Relaxed surfaces of V13S24 (C2/m)

Miller indices refer to the conventional cell with roughly a = 62.7 Å, b = 3.3 Å, c = 8.6 Å, beta = 106.0°. A slab's termination, or an adsorbate's site, needn't be the most stable one. Unless it was free, the lattice is the bulk crystal's, which may come from another functional.

A (20-1) slab (48 S and 26 V atoms, net moment 18.7 μB), relaxed in r2SCAN:
74
Lattice="3.3246 0 0 1.6623 30.0394 0 0 0 33.429" pbc="T T F"
S 1.662 17.787 7.425
S 3.325 20.664 7.983
S 1.662 23.463 8.674
V 3.325 16.898 8.775
V 1.662 19.56 9.165
S 1.662 15.346 9.53
S 3.325 26.203 9.473
V 3.325 22.242 9.803
S 1.662 28.895 10.34
S 3.325 18.251 10.47
V 1.662 24.928 10.558
S 1.662 20.948 10.971
S 1.662 1.52 11.23
V 3.325 15.812 11.401
V 3.325 27.585 11.4
S 3.325 23.605 11.664
S 3.325 4.173 12.116
S 3.325 13.647 12.076
V 3.325 0.193 12.282
S 1.662 26.25 12.469
S 1.662 16.652 12.818
S 1.662 6.824 12.974
V 1.662 2.838 13.172
S 3.325 28.896 13.334
V 1.662 14.478 13.529
S 3.325 9.486 13.784
V 3.325 5.488 14.046
S 3.325 1.512 14.224
S 1.662 12.18 14.546
V 1.662 8.156 14.877
S 1.662 4.183 15.11
S 3.325 14.973 15.347
V 3.325 10.81 15.669
S 1.662 18.023 15.833
S 3.325 6.88 15.963
V 1.662 13.427 16.435
S 3.325 20.74 16.657
S 1.662 9.599 16.772
V 3.325 16.912 16.994
S 1.662 23.459 17.466
S 3.325 12.316 17.596
V 1.662 19.529 17.76
S 1.662 15.366 18.082
S 3.325 26.155 18.319
V 3.325 22.183 18.552
S 3.325 18.159 18.883
S 1.662 28.827 19.205
V 1.662 24.85 19.383
S 1.662 20.853 19.645
V 3.325 15.861 19.9
S 1.662 1.443 20.095
V 3.325 27.501 20.257
S 3.325 23.515 20.455
S 3.325 13.687 20.611
S 3.325 4.089 20.96
V 3.325 0.107 21.147
S 1.662 26.166 21.313
S 1.662 16.692 21.353
S 1.662 6.734 21.765
V 1.662 2.754 22.029
V 1.662 14.527 22.028
S 3.325 28.818 22.199
S 3.325 9.391 22.458
V 3.325 5.411 22.871
S 1.662 12.088 22.959
S 3.325 1.444 23.089
V 1.662 8.096 23.626
S 3.325 14.993 23.899
S 1.662 4.136 23.956
V 3.325 10.778 24.264
V 1.662 13.44 24.654
S 3.325 6.876 24.755
S 1.662 9.675 25.446
S 3.325 12.552 26.004

A (100) slab (24 S and 13 V atoms, net moment 9.4 μB), relaxed in r2SCAN with the first 27 atoms held:
37
Lattice="3.3246 0 0 0 8.5332 0 0 0 44.5647" pbc="T T F"
S 1.662 0.355 12.605
S 0 5.901 12.628
V 1.662 6.962 13.944
S 1.662 5.03 15.31
S 0 8.018 15.277
V 0 6.094 16.614
S 1.662 7.165 17.948
S 0 4.18 18.01
V 1.662 5.26 19.293
S 0 6.352 20.622
S 1.662 3.358 20.723
V 0 4.458 21.939
S 1.662 5.57 23.319
S 0 2.52 23.437
V 1.662 3.678 24.555
S 0 8.006 24.794
V 1.662 6.577 25.646
S 0 4.752 26.111
S 1.662 2.024 26.484
V 0 0.2 26.949
S 1.662 7.304 27.801
V 0 3.098 28.04
S 1.662 4.257 29.157
S 0 1.206 29.276
V 1.662 2.318 30.656
S 0 3.419 31.872
S 1.662 0.425 31.973
S 0 8.341 7.178
V 1.662 0.001 8.713
S 0 1.215 9.89
S 1.662 6.72 9.908
V 0 7.806 11.376
V 0 1.536 33.196
S 1.662 2.663 34.623
S 0 8.168 34.713
V 1.662 0.878 35.864
S 0 1.108 37.393

A (11 1 -1) slab (96 S and 52 V atoms, net moment 38 μB), relaxed in r2SCAN:
148
Lattice="9.158 0 0 -5.7586 33.061 0 0 0 25.5243" pbc="T T F"
S 5.958 7.437 7.113
S 4.799 10.538 7.119
S 1.817 16.616 7.111
S 0.789 19.887 7.116
S 8.842 1.565 7.225
S 7.431 4.542 7.193
S 3.219 13.711 7.238
S -0.495 22.878 7.238
S -3.386 28.688 7.227
S -4.719 31.65 7.232
S -1.944 25.804 7.285
V 0.914 14.454 7.953
S 0.015 12.374 8.192
S -1.11 15.497 8.47
V 1.981 18.503 8.511
V 5.866 9.077 8.587
V 4.429 12.176 8.595
V 3.322 15.668 8.568
V 0.759 0.209 8.708
V 8.459 3.254 8.671
V 7.127 6.29 8.715
V 0.576 21.46 8.698
V -0.894 24.495 8.734
V -2.257 27.54 8.804
V -3.553 30.326 8.763
V -1.606 13.406 9.271
S 3.956 17.675 9.511
S 6.402 11.27 9.581
S 2.493 20.626 9.636
S 1.265 2.346 9.659
S -0.097 5.296 9.666
S -1.398 8.294 9.661
S 5.179 14.264 9.654
S 1.062 23.58 9.721
S -0.302 26.529 9.745
S -3.061 32.467 9.709
S -1.625 29.537 9.78
S 7.02 2.57 10.145
S 5.671 5.574 10.145
S 4.329 8.534 10.069
S 2.928 11.515 10.089
S 1.889 14.803 10.144
S 0.472 17.885 10.063
S -0.888 20.831 10.17
S -2.348 23.773 10.209
S -5.071 29.701 10.212
S 2.692 32.633 10.177
S -3.681 26.784 10.25
V -0.409 15.703 10.734
V 2.36 17.003 11.188
V 4.81 10.545 11.281
S -2.338 16.863 11.333
V -0.259 1.632 11.43
V 6.15 7.636 11.416
V 3.502 13.385 11.424
S -0.963 13.57 11.413
V 1.049 19.811 11.363
V 7.518 4.611 11.455
V -0.467 22.904 11.493
V -1.812 25.746 11.514
V -3.228 28.862 11.513
V -4.585 31.723 11.483
V 6.204 14.747 11.927
S 1.622 0.743 12.505
S 0.241 3.676 12.481
S -1.131 6.665 12.486
S 6.656 9.628 12.487
S 2.804 18.889 12.528
S 5.277 12.52 12.573
S 3.907 15.572 12.559
S 1.331 21.847 12.564
S 0.064 24.883 12.597
S -1.344 27.847 12.556
S -2.697 30.873 12.583
S 7.303 0.893 12.942
S 4.542 6.884 12.927
S 5.951 3.92 12.969
S 3.275 9.919 12.96
S 1.802 12.878 12.996
S 0.7 16.194 12.965
S -0.67 19.247 12.951
S -2.049 22.139 13.038
S -3.421 25.102 13.039
S -4.793 28.091 13.043
S 2.984 31.023 13.019
V -1.597 17.02 13.597
V 0.034 0.044 14.041
V 7.835 2.905 14.012
V 6.418 6.021 14.011
V 5.073 8.863 14.032
S 5.569 18.197 14.111
V 1.104 18.381 14.1
V -1.544 24.131 14.109
V -2.911 27.156 14.069
V -4.293 30.135 14.094
V 3.557 11.956 14.162
S -2.214 14.903 14.191
V -0.204 21.222 14.243
V 2.247 14.763 14.336
V 5.015 16.063 14.791
S 0.52 2.065 15.312
S 8.287 4.983 15.274
S 6.954 7.994 15.315
S -3.844 32.194 15.347
S 5.494 10.936 15.355
S 2.717 16.964 15.381
S 1.679 20.252 15.436
S -1.065 26.193 15.38
S -2.414 29.197 15.38
S 4.135 13.882 15.462
S 0.277 23.233 15.456
S 6.232 2.23 15.744
S 4.908 5.238 15.779
S 3.545 8.186 15.804
S 1.908 32.361 15.815
S 2.113 11.141 15.889
S -0.573 17.503 15.87
S -1.795 20.497 15.943
S -3.154 23.472 15.864
S -4.454 26.471 15.859
S 3.341 29.421 15.865
S 0.651 14.092 16.014
V -2.946 18.361 16.254
V 6.863 4.227 16.72
V 8.16 1.441 16.761
V 5.5 7.271 16.79
V 4.031 10.306 16.826
V -2.521 25.477 16.809
V -5.311 31.557 16.817
V 0.178 19.59 16.929
V -1.26 22.69 16.937
V -3.853 28.513 16.853
V 2.626 13.264 17.014
V 1.284 16.099 16.956
S 5.717 16.27 17.054
S 4.592 19.393 17.333
V 3.692 17.312 17.572
S 6.55 5.963 18.239
S 0.168 0.116 18.292
S 7.992 3.079 18.297
S 5.101 8.889 18.287
S 1.387 18.056 18.286
S -2.825 27.224 18.331
S -4.236 30.201 18.3
S 3.817 11.88 18.409
S 2.79 15.151 18.413
S -0.193 21.228 18.405
S -1.351 24.33 18.412

A (60-1) slab (48 S and 26 V atoms, net moment 18.7 μB), relaxed in r2SCAN with the first 30 atoms held:
74
Lattice="3.3246 0 0 1.6623 34.3749 0 0 0 29.5199" pbc="T T F"
V 3.325 8.299 11.687
S 1.662 6.626 11.966
S 1.662 21.87 12.06
V 1.662 24.392 12.312
V 3.325 20.123 12.361
S 3.325 0.043 12.681
S 1.662 18.526 12.731
S 1.662 26.629 12.725
V 3.325 32.771 13.001
S 1.662 31.079 13.308
S 3.325 11.884 13.468
V 1.662 10.205 13.742
S 3.325 8.539 14.029
S 3.325 23.912 14.133
V 1.662 22.03 14.314
S 1.662 1.988 14.736
S 3.325 20.49 14.783
V 3.325 0.332 15.032
S 3.325 33.02 15.319
S 1.662 13.803 15.512
V 3.325 12.116 15.798
S 1.662 26.333 16.047
S 1.662 10.46 16.094
V 3.325 24.793 16.516
S 1.662 22.911 16.698
S 3.325 3.909 16.801
V 1.662 2.243 17.088
S 3.325 0.564 17.363
S 3.325 15.744 17.523
V 1.662 14.052 17.83
S 1.662 3.066 7.186
S 1.662 6.121 7.263
V 3.325 4.505 7.756
S 1.662 17.865 8.037
S 1.662 14.808 8.051
V 3.325 16.262 8.579
S 1.662 30.268 8.618
S 1.662 27.076 9.206
S 3.325 8.091 9.317
V 3.325 28.801 9.31
V 1.662 6.493 9.683
S 3.325 4.675 9.918
S 3.325 19.903 10.03
V 1.662 18.3 10.433
S 3.325 24.35 10.635
S 3.325 32.44 10.617
S 3.325 16.499 10.737
V 1.662 30.876 11.025
V 3.325 26.571 11.076
S 1.662 9.972 11.408
S 3.325 29.105 11.457
S 3.325 28.372 18.029
S 3.325 20.238 18.094
S 3.325 12.41 18.155
V 1.662 26.617 18.379
V 3.325 22.48 18.534
S 1.662 5.863 18.846
S 3.325 24.975 18.807
V 3.325 4.047 19.087
S 1.662 17.737 19.358
S 1.662 2.447 19.452
V 1.662 20.278 19.74
V 3.325 15.963 19.802
S 1.662 14.401 20.214
S 1.662 22.491 20.211
V 3.325 28.659 20.19
S 1.662 30.13 20.677
S 1.662 27.069 20.764
V 1.662 6.036 21.008
S 3.325 4.422 21.505
V 1.662 18.044 21.505
S 3.325 7.477 21.575
S 3.325 19.768 21.607
S 3.325 16.581 22.204

A (11 1 0) slab (96 S and 52 V atoms, net moment 38.1 μB), relaxed in r2SCAN:
148
Lattice="8.5332 0 0 -0.3514 35.1653 0 0 0 26.063" pbc="T T F"
S 0.2 12.003 7.136
S 6.799 6.09 7.645
S 7.538 2.905 7.796
S 6.306 9.456 7.764
S 4.663 16.031 7.812
S 4.048 19.316 7.838
S 5.363 12.568 7.859
S 3.086 22.413 7.897
S 2.352 25.592 7.865
S 1.423 28.698 7.905
S 0.528 31.888 7.91
S -0.246 35.035 7.879
V 0.982 13.461 8.603
V 5.412 7.522 8.783
V 4.606 10.539 8.813
V 7.371 11.469 8.828
V 6.301 4.363 8.986
V 4.08 14.218 9.004
V 3.333 17.571 8.953
V 7.174 1.048 9.111
V 2.555 20.55 9.099
V 1.731 23.815 9.08
V 0.896 26.781 9.127
V 0.127 30.05 9.08
V 7.65 33.279 9.139
S 3.373 8.633 9.218
S 2.063 15.465 9.284
S 4.294 5.438 9.386
S 1.324 18.613 9.422
S 0.571 21.769 9.445
S 5.181 2.303 9.511
S 2.751 12.162 9.479
S 8.214 24.856 9.476
S 7.443 28.053 9.469
S 6.592 31.166 9.475
S 5.618 34.302 9.545
S 0.16 9.882 10.036
S 7.963 13.274 10.185
S 6.389 7.725 10.795
S 5.532 10.997 10.833
S 7.225 4.593 10.946
S 5.014 14.447 10.976
S 4.268 17.637 10.952
S 8.114 1.426 11.051
S 3.423 20.807 11.065
S 2.643 23.983 11.079
S 1.771 27.097 11.088
S 0.99 30.282 11.082
S 0.064 33.444 11.083
V 0.882 11.689 11.194
V 4.401 8.855 11.378
V 5.161 5.832 11.593
V 2.993 15.709 11.601
V 2.251 18.721 11.713
V 0.587 25.046 11.748
V 7.446 31.353 11.743
V 6.069 2.55 11.754
V 3.802 12.553 11.751
V 1.377 22.046 11.757
V -0.272 28.305 11.773
V 6.564 34.612 11.827
V 7.325 9.688 11.96
S 3.258 6.976 12.232
S 1.033 16.802 12.227
S 0.281 19.968 12.187
S 7.91 23.108 12.234
S 7.134 26.271 12.212
S 6.261 29.409 12.222
S 5.458 32.558 12.242
S 4.916 0.58 12.293
S 4.189 3.784 12.334
S 2.696 10.404 12.401
S 1.894 13.685 12.354
S 0.166 8.071 12.989
S 8.016 11.536 13.074
S 6.288 5.922 13.709
S 5.486 9.202 13.662
S 3.993 15.823 13.729
S 7.149 2.804 13.836
S 4.924 12.631 13.831
S 3.266 19.026 13.77
S 2.372 22.214 13.821
S 1.569 25.363 13.841
S -0.079 31.664 13.829
S 0.696 28.501 13.851
S 7.55 34.804 13.876
V 0.857 9.919 14.103
V 1.266 20.16 14.236
V 4.38 7.054 14.312
V 2.113 17.057 14.309
V 0.385 23.419 14.32
V 8.102 26.467 14.29
V 7.244 29.726 14.315
V 6.453 32.726 14.306
V 5.93 0.885 14.35
V 5.189 3.897 14.462
V 3.021 13.774 14.47
V 3.781 10.751 14.685
V 7.3 7.917 14.869
S 0.068 18.18 15.012
S 7.767 21.328 14.98
S 6.841 24.49 14.981
S 6.06 27.675 14.975
S 5.187 30.789 14.984
S 4.407 33.965 14.998
S 3.914 1.969 15.111
S 3.168 5.16 15.087
S 0.956 15.014 15.117
S 2.65 8.61 15.23
S 1.793 11.881 15.268
S 0.219 6.332 15.878
S 8.022 9.725 16.027
S 2.212 20.47 16.518
S 6.858 0.994 16.641
S 5.431 7.444 16.584
S 3.001 17.303 16.552
S 1.238 23.606 16.588
S 0.387 26.719 16.594
S 8.15 29.916 16.587
S 7.259 33.003 16.618
S 3.888 14.168 16.677
S 6.119 4.142 16.779
S 4.809 10.973 16.845
V 0.18 21.493 16.924
V 6.934 27.991 16.936
V 1.008 18.558 16.952
V 7.704 24.722 16.983
V 6.1 30.956 16.983
V 5.275 34.222 16.964
V 4.849 2.036 17.11
V 4.102 5.388 17.059
V 1.881 15.243 17.077
V 0.811 8.138 17.235
V 3.576 9.067 17.25
V 2.77 12.085 17.28
V 7.199 6.146 17.46
S 4.134 0.291 18.225
S 2.819 7.039 18.204
S 8.077 19.737 18.184
S 7.302 22.884 18.153
S 6.407 26.074 18.158
S 5.478 29.18 18.198
S 4.745 32.359 18.166
S 3.519 3.576 18.251
S 1.876 10.151 18.299
S 0.644 16.701 18.267
S 1.383 13.517 18.418
S 7.982 7.604 18.927

A (80-1) slab (48 S and 26 V atoms, net moment 18.8 μB), relaxed in r2SCAN with the first 26 atoms held:
74
Lattice="3.3246 0 0 1.6623 39.2393 0 0 0 27.0761" pbc="T T F"
S 3.325 7.8 11.426
V 1.662 9.5 11.476
S 3.325 11.19 11.511
S 1.662 34.271 11.826
S 1.662 17.756 12.061
V 3.325 19.439 12.086
S 1.662 21.149 12.125
V 1.662 29.454 12.513
S 3.325 27.853 12.681
S 3.325 31.336 12.692
S 1.662 38.529 13.244
V 1.662 1.01 13.264
S 3.325 2.687 13.263
S 1.662 9.286 13.812
V 3.325 10.981 13.856
S 1.662 12.677 13.9
S 3.325 19.276 14.449
V 1.662 20.953 14.448
S 3.325 22.673 14.468
S 1.662 29.866 15.02
S 1.662 33.349 15.032
V 3.325 31.748 15.2
S 1.662 0.814 15.587
V 3.325 2.524 15.627
S 1.662 4.206 15.651
S 3.325 26.931 15.886
S 1.662 15.141 6.703
S 1.662 18.13 7.342
S 3.325 25.028 7.4
V 3.325 16.451 7.529
S 3.325 28.047 7.908
V 1.662 26.375 8.163
S 1.662 6.671 8.426
S 1.662 35.376 8.459
S 1.662 38.619 8.489
V 3.325 37.047 8.889
S 1.662 9.67 9.061
V 3.325 7.99 9.237
S 3.325 32.436 9.332
S 3.325 16.219 9.687
S 3.325 19.689 9.729
V 1.662 18.046 9.784
S 1.662 29.726 10.234
V 3.325 34.523 10.201
S 1.662 26.24 10.338
V 3.325 28.029 10.334
S 1.662 1.139 10.864
V 1.662 32.137 10.984
V 1.662 38.763 10.964
S 3.325 36.942 11.055
S 3.325 10.734 16.223
V 1.662 12.373 16.171
S 3.325 14.201 16.28
V 3.325 22.439 16.747
S 1.662 24.261 16.657
V 3.325 29.065 16.728
S 1.662 20.825 16.85
V 1.662 33.173 17.378
S 3.325 34.962 17.374
V 1.662 26.679 17.511
S 3.325 31.476 17.478
V 1.662 4.03 17.847
S 3.325 2.347 18.028
V 3.325 13.962 18.436
S 1.662 28.767 18.381
S 1.662 12.283 18.616
S 3.325 5.351 18.651
V 1.662 24.156 18.824
S 3.325 22.585 19.225
S 1.662 15.269 19.267
S 3.325 25.827 19.255
V 3.325 34.826 19.55
S 1.662 33.155 19.805
S 1.662 36.174 20.312

A (40-1) slab (48 S and 26 V atoms, net moment 18.6 μB), relaxed in r2SCAN with the first 48 atoms held:
74
Lattice="3.3246 0 0 1.6623 31.1317 0 0 0 33.3294" pbc="T T F"
V 1.662 17.247 11.675
S 1.662 29.684 11.713
S 1.662 4.017 11.892
S 3.325 15.623 12.385
S 1.662 21.112 12.439
V 3.325 2.448 12.574
V 3.325 13.114 12.744
S 3.325 10.843 12.879
V 3.325 19.589 13.144
S 1.662 0.911 13.258
S 3.325 6.384 13.379
S 1.662 18.02 13.847
S 3.325 23.493 13.969
V 1.662 4.814 14.083
S 1.662 13.56 14.347
V 1.662 11.29 14.482
V 1.662 21.955 14.653
S 3.325 3.292 14.788
S 1.662 8.78 14.842
S 3.325 20.387 15.335
S 1.662 25.852 15.513
V 3.325 7.156 15.552
V 3.325 24.303 16.191
S 1.662 5.694 16.294
S 3.325 11.259 16.365
S 1.662 22.739 16.86
V 1.662 9.476 16.992
S 3.325 28.204 17.058
S 1.662 14.068 17.644
V 1.662 26.646 17.73
S 3.325 8.093 17.816
S 3.325 25.089 18.402
V 3.325 12.686 18.468
S 1.662 30.554 18.6
S 1.662 10.902 19.095
S 3.325 16.467 19.165
V 3.325 28.989 19.269
V 1.662 15.005 19.908
S 1.662 27.441 19.946
S 1.662 1.774 20.125
S 3.325 13.381 20.618
S 1.662 18.869 20.672
V 3.325 0.206 20.807
V 3.325 10.871 20.978
S 3.325 8.601 21.113
V 3.325 17.347 21.377
S 3.325 29.8 21.491
S 3.325 4.141 21.612
S 1.662 28.081 7.269
S 1.662 25.097 7.924
V 3.325 26.631 8.133
S 3.325 30.484 8.792
S 1.662 16.117 9.4
V 1.662 29.028 9.536
S 3.325 27.311 10.19
S 3.325 1.688 10.356
V 3.325 14.819 10.378
S 1.662 13.123 10.788
S 3.325 18.679 10.909
V 1.662 0.153 11.043
S 1.662 15.807 22.103
V 1.662 2.545 22.312
S 1.662 11.314 22.595
V 1.662 9.052 22.699
V 1.662 19.682 22.718
S 1.662 6.497 22.934
S 3.325 21.222 22.862
S 3.325 1.04 23.029
S 3.325 18.247 23.617
V 3.325 4.877 23.775
S 1.662 3.459 24.547
S 3.325 9.002 24.633
V 1.662 7.301 24.947
S 3.325 6.043 25.97

A (13 1 -1) slab (96 S and 52 V atoms, net moment 38.4 μB), relaxed in r2SCAN:
148
Lattice="9.158 0 0 2.1925 34.4703 0 0 0 27.1501" pbc="T T F"
S 3.716 11.641 7.044
S 4.932 8.414 7.274
S 6.282 5.474 7.637
S 7.575 2.494 7.817
S 7.156 15.931 7.913
S 11.222 34.095 8.126
S 3.487 31.125 8.385
V 4.835 10.166 8.636
S 4.783 28.164 8.574
V 3.662 13.029 8.678
S 6.336 25.328 8.862
V 5.964 7.28 8.968
S 7.602 22.304 8.973
S 3.982 15.307 9.111
V 7.365 4.231 9.219
V 6.12 14.519 9.189
S 8.616 19.059 9.276
V 8.691 1.479 9.499
S 5.568 12.272 9.59
S 10.09 16.247 9.633
V 3.092 32.888 9.667
S 6.646 9.322 9.806
S 1.896 12.676 9.941
V 7.732 16.787 9.94
S 7.887 6.404 10.018
V 4.606 29.892 10.017
S 3.234 9.708 10.136
V 5.907 27.134 10.217
S 9.298 3.545 10.317
V 7.328 24.006 10.407
S 1.477 0.556 10.519
S 4.516 6.726 10.491
V 8.746 21.046 10.51
S 5.764 18.036 10.59
S 5.844 3.735 10.729
V 10.077 18.243 10.835
S 5.056 32.118 10.762
S 7.255 0.836 10.995
V 2.298 14.74 11.005
S 7.038 14.893 11.139
S 6.518 29.183 11.097
S 10.791 32.334 11.209
V 3.719 11.7 11.316
S 7.836 26.196 11.275
V 4.968 16.075 11.452
S 9.225 23.24 11.473
S 3.086 29.406 11.484
V 4.954 8.915 11.585
S 1.54 20.317 11.615
S 4.425 26.469 11.694
V 6.363 5.802 11.869
S 5.853 23.501 11.923
V 7.692 2.992 12.089
S 2.746 16.998 12.09
S 7.202 20.548 12.07
S 4.075 13.899 12.276
S 8.632 17.477 12.412
V 11.307 34.428 12.356
S 5.526 10.94 12.565
S 9.807 14.281 12.626
V 3.504 31.597 12.561
S 6.828 7.975 12.717
S 2.106 11.276 12.899
V 6.328 18.364 12.863
V 4.912 28.54 12.884
S 8.237 5.064 13.022
V 6.27 25.696 13.026
S 3.35 8.25 13.125
S 0.425 2.111 13.222
V 9.055 19.754 13.284
V 7.752 22.557 13.252
S 4.763 5.279 13.428
S 4.445 19.634 13.458
S 4.036 33.664 13.484
S 6.108 2.326 13.666
S 5.698 16.356 13.692
S 5.381 30.711 13.722
V 2.391 13.433 13.898
V 1.089 16.236 13.866
S 9.718 33.879 13.928
S 6.793 27.74 14.025
V 3.873 10.294 14.124
S 11.065 30.926 14.128
V 5.232 7.45 14.266
V 3.816 17.626 14.287
S 8.037 24.714 14.251
S 3.315 28.015 14.433
S 9.495 21.709 14.524
V 6.64 4.394 14.589
S 4.617 25.05 14.585
S 1.511 18.513 14.738
V 7.994 1.562 14.794
S 6.068 22.091 14.875
S 2.942 15.442 15.08
S 7.398 18.992 15.06
V 2.451 32.998 15.061
S 4.29 12.489 15.227
V 3.78 30.188 15.281
S 5.719 9.521 15.456
S 8.604 15.673 15.535
V 5.19 27.075 15.565
S 7.058 6.584 15.666
S 0.919 12.75 15.677
V 5.175 19.915 15.698
V 6.425 24.29 15.834
S 8.511 3.656 15.941
S 2.308 9.794 15.875
S 3.106 21.097 16.011
S 3.626 6.807 16.053
V 7.845 21.25 16.145
S 0.696 0.684 16.155
V 9.225 17.747 16.315
S 5.087 3.872 16.388
S 4.3 32.255 16.421
S 6.474 0.964 16.631
V 1.397 14.944 16.64
S 4.379 17.954 16.561
V 2.816 11.984 16.743
S 5.627 29.265 16.66
S 10.003 32.445 16.833
V 4.236 8.856 16.933
S 6.91 26.282 17.014
V 5.538 6.098 17.133
S 2.256 29.586 17.132
V 2.412 19.203 17.21
S 8.248 23.314 17.209
S 3.498 26.668 17.344
V 7.052 3.102 17.484
S 9.212 19.743 17.517
S 4.575 23.718 17.56
V 8.418 0.041 17.651
S 1.528 16.931 17.874
V 2.779 31.759 17.931
S 6.161 20.683 18.039
V 4.024 21.471 17.961
S 2.542 13.686 18.177
V 4.179 28.71 18.182
S 3.807 10.662 18.289
V 6.481 22.961 18.472
V 5.308 25.824 18.514
S 5.361 7.826 18.576
S 6.657 4.865 18.765
S 8.08 1.895 19.024
S 2.987 20.06 19.237
S 2.568 33.496 19.333
S 3.862 30.516 19.513
S 5.211 27.576 19.876
S 6.427 24.349 20.106

A (80-1) slab (96 S and 52 V atoms, net moment 37.6 μB), relaxed in r2SCAN with the first 54 atoms held:
148
Lattice="3.3246 0 0 0 78.4785 0 0 0 27.7122" pbc="T T F"
S 0 7.8 11.426
S 1.662 47.039 11.426
V 1.662 9.5 11.476
V 0 48.74 11.476
S 1.662 34.271 11.826
S 0 73.511 11.826
S 1.662 17.756 12.061
V 0 19.439 12.086
S 1.662 21.149 12.125
S 0 56.996 12.061
V 1.662 58.678 12.086
S 0 60.388 12.125
V 1.662 29.454 12.513
V 0 68.693 12.513
S 0 27.853 12.681
S 0 31.336 12.692
S 1.662 67.092 12.681
S 1.662 70.575 12.692
S 1.662 38.529 13.244
S 0 77.768 13.244
V 1.662 1.01 13.264
S 0 2.687 13.263
V 0 40.249 13.264
S 1.662 41.926 13.263
S 1.662 9.286 13.812
S 0 48.525 13.812
V 0 10.981 13.856
S 1.662 12.677 13.9
V 1.662 50.221 13.856
S 0 51.916 13.9
S 0 19.276 14.449
V 1.662 20.953 14.448
S 1.662 58.515 14.449
V 0 60.192 14.448
S 0 22.673 14.468
S 1.662 61.912 14.468
S 1.662 29.866 15.02
S 1.662 33.349 15.032
S 0 69.105 15.02
S 0 72.588 15.032
V 0 31.748 15.2
V 1.662 70.987 15.2
S 1.662 0.814 15.587
V 0 2.524 15.627
S 0 40.053 15.587
V 1.662 41.763 15.627
S 1.662 4.206 15.651
S 0 43.446 15.651
S 0 26.931 15.886
S 1.662 66.17 15.886
V 1.662 12.462 16.236
V 0 51.702 16.236
S 0 14.163 16.286
S 1.662 53.402 16.286
S 0 54.383 6.701
S 0 57.371 7.343
S 0 25.024 7.404
S 1.662 64.261 7.405
V 1.662 55.691 7.528
S 0 28.044 7.907
S 1.662 67.282 7.907
V 1.662 26.372 8.165
V 0 65.61 8.165
S 1.662 6.654 8.433
S 0 45.894 8.433
S 1.662 35.379 8.46
S 1.662 38.624 8.489
S 0 74.617 8.458
S 0 77.86 8.487
V 0 37.052 8.889
V 1.662 76.288 8.889
S 1.662 9.656 9.054
S 0 16.612 9.061
S 0 48.895 9.054
V 0 7.978 9.237
V 1.662 47.218 9.237
S 0 32.436 9.331
S 1.662 71.675 9.331
S 0 19.616 9.684
S 1.662 55.458 9.686
S 1.662 58.929 9.729
V 0 57.285 9.784
V 1.662 17.933 9.865
S 1.662 29.726 10.233
V 0 34.523 10.201
S 0 68.965 10.233
V 1.662 73.762 10.201
S 1.662 26.24 10.341
V 0 28.028 10.334
S 0 65.479 10.342
V 1.662 67.268 10.334
S 1.662 1.138 10.863
S 0 40.379 10.864
V 1.662 32.137 10.985
V 1.662 38.763 10.962
V 0 71.376 10.985
V 0 78.002 10.964
S 0 36.942 11.055
S 1.662 76.181 11.055
S 0 11.183 11.491
S 1.662 50.423 11.491
S 0 10.779 16.222
S 1.662 50.018 16.221
S 1.662 24.26 16.657
V 0 29.065 16.728
V 1.662 61.679 16.748
S 0 63.5 16.657
V 1.662 68.304 16.728
S 1.662 20.823 16.848
V 0 22.439 16.75
S 0 60.064 16.849
V 1.662 33.173 17.378
S 0 34.962 17.371
V 0 72.413 17.378
S 1.662 74.201 17.371
V 1.662 26.679 17.511
S 0 31.476 17.479
V 0 65.918 17.511
S 1.662 70.716 17.479
V 0 43.269 17.847
V 1.662 3.916 17.928
S 0 2.273 17.983
S 0 5.743 18.027
S 1.662 41.586 18.028
S 1.662 28.766 18.381
S 0 68.006 18.381
V 0 13.984 18.475
V 1.662 53.223 18.475
S 1.662 12.306 18.658
S 1.662 44.59 18.651
S 0 51.546 18.658
V 1.662 24.15 18.823
V 0 63.393 18.823
S 0 22.578 19.223
S 1.662 61.821 19.225
S 1.662 15.308 19.279
S 0 25.823 19.252
S 0 54.547 19.279
S 1.662 65.064 19.254
V 0 34.83 19.547
V 1.662 74.07 19.547
S 1.662 33.158 19.805
S 0 72.399 19.805
V 0 5.511 20.184
S 1.662 36.178 20.308
S 0 75.419 20.307
S 1.662 3.831 20.37
S 1.662 6.819 21.011
